Relaxed structures: P21/m Bi2In4S9(001) on Fm-3m LiBr(100)

1 cell of Bi2In4S9(001) on 3 of LiBr(100), with [010] along [011]; the film is strained by +3.7% and −2.0% in the plane and +0.1% along its normal. The learned potential PET-MAD placed the film on the substrate, for up to three pairs of terminations. DFT then relaxed up to 6 Å on each side of the interface, with the rest of the substrate held and the rest of the film rigid, and the same atoms of each slab alone.

The interface (8 Bi, 21 Br, 16 In, 21 Li and 36 S atoms), relaxed in r2SCAN+rVV10:
102
Lattice="3.8478 0 0 0 11.5434 0 0 0 64" pbc="T T F"
Br 1.925 1.92 7
Br 1.925 5.768 7
Br 1.925 9.615 7
Li 0.002 0.001 7.235
Li 0.002 3.849 7.235
Li 0.002 7.697 7.235
Li 1.936 1.931 9.714
Li 1.936 5.779 9.714
Li 1.936 9.627 9.714
Br 0.002 3.845 9.798
Br 0.002 7.692 9.798
Br 0.002 11.54 9.798
Li 0 0 12.481
Br 1.924 1.924 12.481
Li 0 3.848 12.481
Br 1.924 5.772 12.481
Li 0 7.696 12.481
Br 1.924 9.62 12.481
Br 0 0 15.201
Li 1.924 1.924 15.201
Br 0 3.848 15.201
Li 1.924 5.772 15.201
Br 0 7.696 15.201
Li 1.924 9.62 15.201
Li 0 0 17.922
Br 1.924 1.924 17.922
Li 0 3.848 17.922
Br 1.924 5.772 17.922
Li 0 7.696 17.922
Br 1.924 9.62 17.922
Li 1.87 5.701 20.65
Br 0.033 7.687 20.586
Li 1.963 9.639 20.628
Br 0.027 11.541 20.594
Li 1.87 1.987 20.692
Br 3.78 3.866 20.654
Li 3.695 7.478 23.108
Li 3.683 0.244 23.186
Br 1.77 1.907 23.346
Br 2.29 9.611 23.337
Br 1.765 5.826 23.439
Li 3.673 3.776 23.689
S 3.62 3.679 26.132
Bi 1.177 9.572 26.367
S 3.038 11.432 26.605
In 1.684 5.01 26.809
S 2.984 7.282 26.811
S 1.139 9.498 28.918
In 3.105 0.021 29.213
S 1.182 1.712 29.232
S 1.196 5.426 29.278
Bi 3.105 7.31 29.43
In 1.164 2.929 31.357
S 3.086 10.399 31.454
S 3.088 4.281 32.092
S 1.172 7.718 32.945
In 1.162 10.451 33.087
S 1.166 1.495 33.476
In 3.09 3.037 34.481
Bi 3.096 7.394 34.74
S 3.084 10.038 34.95
S 1.168 4.624 35.266
S 3.091 1.876 36.775
S 1.173 8.004 37.105
Bi 1.163 10.656 37.324
In 1.168 3.466 37.558
S 3.093 5.005 38.572
In 3.098 7.589 38.968
S 3.087 10.318 39.116
S 1.168 2.233 39.953
S 1.174 7.656 40.603
In 3.091 3.575 40.697
Bi 1.166 10.754 42.509
S 3.088 1.069 42.834
S 3.091 4.81 42.805
In 1.169 6.515 42.852
S 3.095 8.579 43.183
S 1.161 10.744 45.088
In 3.084 1.255 45.419
S 1.164 6.698 45.435
S 1.161 2.961 45.462
Bi 3.089 8.556 45.758
In 1.164 4.191 47.574
S 3.086 0.117 47.671
S 3.088 5.542 48.309
S 1.172 8.98 49.162
In 1.162 0.169 49.305
S 1.166 2.756 49.693
In 3.09 4.299 50.698
Bi 3.096 8.655 50.957
S 3.084 11.3 51.167
S 1.168 5.885 51.483
S 3.224 3.209 53.159
S 1.053 9.34 53.327
Bi 1.002 0.372 53.558
In 1.319 4.815 53.821
S 3.114 6.609 54.234
In 2.63 8.976 55.327
S 2.93 0.021 55.382
In 3.651 6.02 56.605
S 1.68 4.466 56.68
S 0.593 8.38 57.021

The strained slab of P21/m Bi2In4S9(001) alone (8 Bi, 16 In and 36 S atoms), relaxed in r2SCAN+rVV10:
60
Lattice="3.8478 0 0 0 11.5434 0 0 0 44.8" pbc="T T F"
S 3.614 3.755 6.841
Bi 1.176 9.532 7.275
S 3.032 11.394 7.51
In 1.686 4.895 7.722
S 2.95 7.278 7.744
S 1.109 9.482 9.795
In 3.089 0.016 10.09
S 1.166 1.707 10.121
S 1.172 5.386 10.179
Bi 3.079 7.262 10.332
In 1.15 2.931 12.241
S 3.072 10.4 12.339
S 3.075 4.282 12.977
S 1.159 7.72 13.83
In 1.149 10.452 13.972
S 1.153 1.496 14.36
In 3.077 3.039 15.366
Bi 3.082 7.395 15.624
S 3.07 10.04 15.835
S 1.155 4.625 16.151
S 3.077 1.877 17.66
S 1.16 8.005 17.989
Bi 1.15 10.657 18.208
In 1.154 3.467 18.442
S 3.079 5.006 19.456
In 3.084 7.591 19.852
S 3.074 10.32 20
S 1.154 2.234 20.837
S 1.16 7.657 21.488
In 3.078 3.577 21.581
Bi 1.153 10.755 23.393
S 3.075 1.07 23.718
S 3.077 4.811 23.689
In 1.155 6.516 23.736
S 3.081 8.58 24.067
S 1.148 10.746 25.972
In 3.07 1.257 26.303
S 1.148 2.963 26.347
S 1.15 6.699 26.32
Bi 3.076 8.557 26.642
In 1.15 4.192 28.458
S 3.072 0.118 28.556
S 3.075 5.544 29.194
S 1.159 8.981 30.047
In 1.149 0.17 30.189
S 1.153 2.758 30.577
In 3.077 4.3 31.583
Bi 3.082 8.656 31.841
S 3.07 11.301 32.052
S 1.155 5.887 32.368
S 3.21 3.21 34.044
S 1.04 9.342 34.211
Bi 0.989 0.373 34.442
In 1.306 4.816 34.705
S 3.101 6.611 35.119
In 2.616 8.978 36.211
S 2.916 0.022 36.266
In 3.637 6.022 37.489
S 1.667 4.467 37.564
S 0.58 8.381 37.905

The interface (8 Bi, 21 Br, 16 In, 21 Li and 36 S atoms), relaxed in r2SCAN+rVV10:
102
Lattice="3.8478 0 0 0 11.5434 0 0 0 64" pbc="T T F"
Br 1.925 1.92 7.107
Br 1.925 5.768 7.107
Br 1.925 9.615 7.107
Li 0.002 0.001 7.342
Li 0.002 3.849 7.342
Li 0.002 7.697 7.342
Li 1.936 1.931 9.821
Li 1.936 5.779 9.821
Li 1.936 9.627 9.821
Br 0.002 3.845 9.905
Br 0.002 7.692 9.905
Br 0.002 11.54 9.905
Li 0 0 12.588
Br 1.924 1.924 12.588
Li 0 3.848 12.588
Br 1.924 5.772 12.588
Li 0 7.696 12.588
Br 1.924 9.62 12.588
Br 0 0 15.309
Li 1.924 1.924 15.309
Br 0 3.848 15.309
Li 1.924 5.772 15.309
Br 0 7.696 15.309
Li 1.924 9.62 15.309
Li 0 0 18.029
Br 1.924 1.924 18.029
Li 0 3.848 18.029
Br 1.924 5.772 18.029
Li 0 7.696 18.029
Br 1.924 9.62 18.029
Li 1.91 1.923 20.708
Br 3.838 3.866 20.704
Li 1.937 9.599 20.704
Br 3.846 11.487 20.69
Li 1.927 5.769 20.812
Br 0.018 7.714 20.847
Li 0.003 0.08 23.287
Br 1.87 1.874 23.298
Li 3.799 3.758 23.341
Br 1.938 5.688 23.54
Li 0.032 7.583 23.61
Br 2.007 9.769 23.649
S 0.164 7.793 26.08
S 2.278 3.238 26.38
In 2.109 9.462 26.611
S 0.216 11.242 27.028
Bi 2.207 5.707 27.287
In 0.299 2.38 27.943
S 0.256 4.929 28.966
S 2.113 8.826 29.136
S 2.192 1.494 29.431
In 0.186 10.387 29.518
Bi 2.145 5.467 31.612
S 0.219 7.326 31.937
S 0.222 11.067 31.908
In 2.148 1.228 31.955
S 0.226 3.292 32.286
S 2.14 5.457 34.191
S 2.143 1.411 34.539
In 0.215 7.512 34.522
S 2.14 9.218 34.566
Bi 0.22 3.269 34.861
In 2.143 10.447 36.677
S 0.217 6.373 36.775
S 0.219 0.256 37.413
S 2.151 3.693 38.266
In 2.141 6.425 38.408
S 2.145 9.013 38.796
In 0.222 10.555 39.802
Bi 0.227 3.368 40.06
S 0.215 6.013 40.271
S 2.147 0.599 40.587
S 0.222 9.394 42.096
S 2.152 3.979 42.425
Bi 2.142 6.63 42.644
In 2.147 10.984 42.878
S 0.224 0.98 43.892
In 0.229 3.564 44.288
S 0.219 6.293 44.436
S 2.147 9.751 45.273
S 2.153 3.631 45.924
In 0.223 11.093 46.017
Bi 2.145 6.729 47.829
S 0.222 0.785 48.125
In 2.148 2.489 48.172
S 0.219 8.587 48.154
S 0.226 4.553 48.503
S 2.14 6.719 50.408
In 0.215 8.773 50.739
S 2.143 2.672 50.756
S 2.14 10.479 50.783
Bi 0.22 4.531 51.078
S 0.215 7.967 53.114
In 2.141 11.364 53.056
S 0.218 1.342 53.506
S 2.138 4.894 53.956
In 2.139 7.681 54.758
S 2.142 10.285 55.364
Bi 0.214 4.387 55.646
In 0.224 0.587 55.967
S 0.213 6.895 56.386
S 2.154 1.881 56.941

The strained slab of P21/m Bi2In4S9(001) alone (8 Bi, 16 In and 36 S atoms), relaxed in r2SCAN+rVV10:
60
Lattice="3.8478 0 0 0 11.5434 0 0 0 44.8" pbc="T T F"
S 0.213 7.889 6.855
S 2.164 3.079 7.295
In 2.139 9.297 7.744
S 0.224 11.158 8.146
Bi 2.161 5.554 8.152
In 0.238 2.255 8.89
S 0.232 4.892 9.831
S 2.145 8.719 10.229
S 2.159 1.579 10.467
In 0.221 10.298 10.563
Bi 2.151 5.421 12.617
S 0.225 7.28 12.942
S 0.227 11.021 12.913
In 2.153 1.182 12.96
S 0.231 3.246 13.291
S 2.146 5.412 15.196
S 2.148 1.365 15.544
In 0.22 7.466 15.527
S 2.146 9.172 15.57
Bi 0.226 3.223 15.866
In 2.148 10.401 17.682
S 0.222 6.327 17.779
S 0.225 0.209 18.418
S 2.156 3.647 19.27
In 2.147 6.379 19.413
S 2.151 8.967 19.801
In 0.227 10.509 20.806
Bi 0.232 3.322 21.065
S 0.22 5.967 21.276
S 2.152 0.553 21.591
S 0.227 9.348 23.1
S 2.158 3.933 23.43
Bi 2.148 6.584 23.649
In 2.152 10.938 23.883
S 0.229 0.934 24.897
In 0.234 3.518 25.293
S 0.224 6.247 25.441
S 2.152 9.705 26.278
S 2.158 3.585 26.928
In 0.228 11.047 27.022
Bi 2.151 6.683 28.834
S 0.227 0.739 29.13
In 2.153 2.443 29.177
S 0.225 8.541 29.159
S 0.231 4.507 29.508
S 2.146 6.673 31.413
In 0.22 8.727 31.744
S 2.148 2.626 31.761
S 2.146 10.433 31.788
Bi 0.226 4.485 32.083
S 0.221 7.921 34.119
In 2.147 11.318 34.061
S 0.223 1.296 34.511
S 2.143 4.848 34.961
In 2.144 7.635 35.763
S 2.147 10.239 36.369
Bi 0.219 4.341 36.651
In 0.229 0.541 36.972
S 0.219 6.849 37.39
S 2.159 1.835 37.945

The interface (8 Bi, 21 Br, 16 In, 21 Li and 36 S atoms), relaxed in r2SCAN+rVV10:
102
Lattice="3.8478 0 0 0 11.5434 0 0 0 69.12" pbc="T T F"
Br 1.925 1.92 6.572
Br 1.925 5.768 6.572
Br 1.925 9.615 6.572
Li 0.002 0.001 6.807
Li 0.002 3.849 6.807
Li 0.002 7.697 6.807
Li 1.936 1.931 9.286
Li 1.936 5.779 9.286
Li 1.936 9.627 9.286
Br 0.002 3.845 9.37
Br 0.002 7.692 9.37
Br 0.002 11.54 9.37
Li 0 0 12.052
Br 1.924 1.924 12.052
Li 0 3.848 12.052
Br 1.924 5.772 12.052
Li 0 7.696 12.052
Br 1.924 9.62 12.052
Br 0 0 14.773
Li 1.924 1.924 14.773
Br 0 3.848 14.773
Li 1.924 5.772 14.773
Br 0 7.696 14.773
Li 1.924 9.62 14.773
Li 0 0 17.494
Br 1.924 1.924 17.494
Li 0 3.848 17.494
Br 1.924 5.772 17.494
Li 0 7.696 17.494
Br 1.924 9.62 17.494
Br 3.844 7.678 20.147
Br 3.842 0.011 20.24
Br 3.842 3.851 20.219
Li 1.919 5.75 20.239
Li 1.918 9.68 20.178
Li 1.917 1.888 20.305
Li 3.84 7.61 22.659
Li 3.836 3.829 22.814
Br 1.916 9.558 22.858
Br 1.911 1.959 23.03
Br 1.917 5.792 23.027
Li 3.83 0.091 23.142
S 3.818 11.421 25.815
Bi 1.893 9.718 26.138
S 1.886 9.614 28.658
S 1.881 1.389 29.497
In 3.807 11.191 29.575
In 1.879 2.428 31.715
S 3.802 9.955 31.703
S 3.803 3.841 32.308
S 1.882 7.311 33.244
In 1.876 9.973 33.352
S 1.878 1.029 33.797
In 3.803 2.643 34.761
Bi 3.808 7 35.019
S 3.796 9.644 35.23
S 1.88 4.23 35.546
S 3.803 1.482 37.055
S 1.886 7.61 37.384
Bi 1.876 10.262 37.603
In 1.88 3.072 37.837
S 3.805 4.611 38.851
In 3.81 7.195 39.247
S 3.8 9.925 39.395
S 1.88 1.839 40.232
S 1.886 7.262 40.883
In 3.804 3.181 40.976
Bi 1.879 10.36 42.788
S 3.8 0.675 43.113
S 3.803 4.416 43.084
In 1.881 6.121 43.131
S 3.807 8.185 43.462
S 1.874 10.35 45.367
In 3.796 0.861 45.698
S 1.873 2.567 45.742
S 1.876 6.304 45.715
Bi 3.801 8.162 46.037
In 1.876 3.797 47.853
S 3.798 11.266 47.951
S 3.8 5.148 48.589
S 1.884 8.586 49.442
In 1.874 11.318 49.584
S 1.879 2.362 49.972
In 3.803 3.905 50.978
Bi 3.808 8.261 51.236
S 3.796 10.906 51.447
S 1.88 5.492 51.763
S 3.803 2.744 53.272
S 1.886 8.871 53.602
Bi 1.876 11.523 53.82
In 1.88 4.333 54.054
S 3.805 5.872 55.068
In 3.808 8.501 55.5
S 3.801 11.172 55.587
S 1.879 3.029 56.475
In 3.803 4.416 57.105
S 1.883 8.515 57.153
S 3.795 5.511 59.272
In 1.872 7.242 59.29
S 3.802 8.863 60.253
S 1.876 6.39 62.272
Bi 3.799 8.062 62.621

The strained slab of P21/m Bi2In4S9(001) alone (8 Bi, 16 In and 36 S atoms), relaxed in r2SCAN+rVV10:
60
Lattice="3.8478 0 0 0 11.5434 0 0 0 50.4" pbc="T T F"
Bi 1.859 10.364 6.987
S 3.783 0.507 7.263
S 1.861 9.587 9.352
S 1.865 1.381 10.332
In 3.788 11.199 10.344
In 1.869 2.419 12.541
S 3.79 9.935 12.461
S 3.793 3.839 13.116
S 1.873 7.305 14.031
In 1.866 9.958 14.131
S 1.869 1.01 14.604
In 3.795 2.639 15.551
Bi 3.8 6.995 15.809
S 3.788 9.64 16.02
S 1.873 4.225 16.336
S 3.795 1.477 17.845
S 1.878 7.605 18.175
Bi 1.868 10.257 18.393
In 1.872 3.067 18.628
S 3.797 4.606 19.642
In 3.802 7.191 20.037
S 3.792 9.92 20.186
S 1.872 1.834 21.022
S 1.878 7.257 21.673
In 3.796 3.177 21.767
Bi 1.871 10.355 23.579
S 3.793 0.67 23.904
S 3.795 4.411 23.875
In 1.873 6.116 23.921
S 3.799 8.18 24.253
S 1.866 10.346 26.158
In 3.788 0.857 26.489
S 1.866 2.563 26.532
S 1.868 6.299 26.505
Bi 3.794 8.157 26.827
In 1.868 3.792 28.643
S 3.79 11.261 28.741
S 3.793 5.144 29.379
S 1.877 8.581 30.232
In 1.867 11.313 30.374
S 1.871 2.358 30.762
In 3.795 3.9 31.768
Bi 3.8 8.256 32.026
S 3.788 10.901 32.237
S 1.873 5.487 32.553
S 3.795 2.739 34.062
S 1.878 8.867 34.392
Bi 1.868 11.518 34.611
In 1.872 4.329 34.845
S 3.797 5.868 35.859
In 3.801 8.496 36.29
S 3.793 11.168 36.378
S 1.871 3.025 37.265
In 3.795 4.411 37.895
S 1.876 8.51 37.944
S 3.788 5.507 40.063
In 1.864 7.237 40.08
S 3.795 8.858 41.043
S 1.868 6.385 43.062
Bi 3.792 8.057 43.411
